Relaxed structures from a DFT study of these cases:
- Ir in place of one W atom in the top plane of the W(110) surface
- Ir in place of one W atom 2.2 Å below the W(110) surface
- Ir in place of one W atom 4.4 Å below the W(110) surface

They can include metastable forms, forms that only their symmetry keeps from distorting, and reference structures, such as a clean host or a free molecule. Many lattices were held, and may come from another functional. Learned potentials proposed many of the starting structures, and made any amorphous part.

A slab (1 Ir and 47 W atoms), relaxed in rev-vdW-DF2 with the first 16 atoms held:
48
Lattice="7.7703 0 0 -2.5901 7.3259 0 0 0 24.7" pbc="T T F"
W 0 0 5.5
W 2.59 0.916 5.5
W 5.18 1.831 5.5
W 0 2.747 5.5
W 2.59 3.663 5.5
W 5.18 4.579 5.5
W 0 5.494 5.5
W 2.59 6.41 5.5
W 3.885 0 7.743
W 6.475 0.916 7.743
W 1.295 1.831 7.743
W 3.885 2.747 7.743
W -1.295 3.663 7.743
W 1.295 4.579 7.743
W 3.885 5.494 7.743
W -1.295 6.41 7.743
W 0 0 9.992
W 2.591 0.917 9.988
W 5.179 1.832 9.99
W 0 2.747 9.988
W 2.591 3.662 9.99
W 5.179 4.577 9.988
W 0 5.495 9.993
W 2.59 6.41 9.988
W 3.883 -0.001 12.231
W 6.468 0.921 12.224
W 1.295 1.829 12.231
W 3.885 2.747 12.24
W -1.295 3.665 12.231
W 1.303 4.573 12.224
W 3.887 5.495 12.231
W -1.295 6.41 12.234
W 7.745 0.018 14.452
W 2.579 0.9 14.496
W 5.177 1.834 14.491
W 0 2.747 14.494
W 2.594 3.66 14.491
W 5.192 4.595 14.496
W 0.026 5.476 14.452
W 2.59 6.41 14.493
W 6.483 0.911 16.638
W 3.886 2.747 16.649
W 1.288 4.584 16.638
Ir -1.293 6.412 16.567
W 3.908 0.014 16.66
W 1.301 1.857 16.66
W 6.47 3.638 16.66
W 3.864 5.481 16.66

A slab (1 Ir and 47 W atoms), relaxed in rev-vdW-DF2 with the first 16 atoms held:
48
Lattice="7.7703 0 0 -2.5901 7.3259 0 0 0 24.7" pbc="T T F"
W 0 0 5.5
W 2.59 0.916 5.5
W 5.18 1.831 5.5
W 0 2.747 5.5
W 2.59 3.663 5.5
W 5.18 4.579 5.5
W 0 5.494 5.5
W 2.59 6.41 5.5
W 3.885 0 7.743
W 6.475 0.916 7.743
W 1.295 1.831 7.743
W 3.885 2.747 7.743
W -1.295 3.663 7.743
W 1.295 4.579 7.743
W 3.885 5.494 7.743
W -1.295 6.41 7.743
W 2.59 0.916 10.007
W 5.181 1.833 9.99
W 0.006 2.743 9.975
W 2.591 3.664 9.989
W 5.18 4.579 9.991
W -0.001 5.493 9.99
W 2.584 6.415 9.975
W 5.179 7.325 9.989
W 3.884 0.001 12.228
W 6.475 0.916 12.227
W 1.296 1.83 12.228
W -1.279 3.651 12.201
W 1.295 4.578 12.227
W 3.868 5.506 12.201
W 3.898 2.766 12.25
W -1.308 6.392 12.25
Ir 5.179 4.58 14.406
W 0.001 0.018 14.494
W 2.59 0.915 14.465
W 5.178 1.814 14.494
W -0.045 2.779 14.478
W 2.574 3.655 14.494
W 0.016 5.501 14.494
W 2.635 6.378 14.478
W 3.88 0.003 16.639
W 1.3 1.828 16.64
W 3.905 2.776 16.592
W -1.316 6.381 16.591
W 6.475 0.915 16.652
W -1.251 3.631 16.689
W 1.295 4.578 16.652
W 3.841 5.525 16.689

A slab (1 Ir and 47 W atoms), relaxed in rev-vdW-DF2 with the first 16 atoms held:
48
Lattice="7.7703 0 0 -2.5901 7.3259 0 0 0 24.7" pbc="T T F"
W 0 0 5.5
W 2.59 0.916 5.5
W 5.18 1.831 5.5
W 0 2.747 5.5
W 2.59 3.663 5.5
W 5.18 4.579 5.5
W 0 5.494 5.5
W 2.59 6.41 5.5
W 3.885 0 7.743
W 6.475 0.916 7.743
W 1.295 1.831 7.743
W 3.885 2.747 7.743
W -1.295 3.663 7.743
W 1.295 4.579 7.743
W 3.885 5.494 7.743
W -1.295 6.41 7.743
W 7.755 0.011 9.965
W 2.577 0.897 10.009
W 5.179 1.832 9.988
W 0 2.747 9.987
W 2.591 3.662 9.988
W 5.193 4.597 10.009
W 0.015 5.483 9.965
W 2.59 6.41 9.987
W 3.912 0.01 12.226
W 6.506 0.894 12.222
W 1.296 1.86 12.226
W 3.885 2.747 12.221
W 6.475 3.634 12.226
W 1.264 4.6 12.222
W 3.858 5.484 12.226
Ir -1.295 6.411 12.219
W 2.575 0.894 14.444
W 5.195 4.599 14.444
W 7.759 0.007 14.503
W 5.18 1.831 14.476
W 0 2.747 14.473
W 2.589 3.663 14.476
W 0.01 5.486 14.502
W 2.59 6.409 14.473
W 1.292 1.825 16.633
W 3.885 2.746 16.609
W -1.292 3.668 16.633
W 3.889 5.498 16.633
W -1.295 6.409 16.645
W 1.291 7.321 16.633
W 6.47 0.918 16.66
W 1.3 4.574 16.66
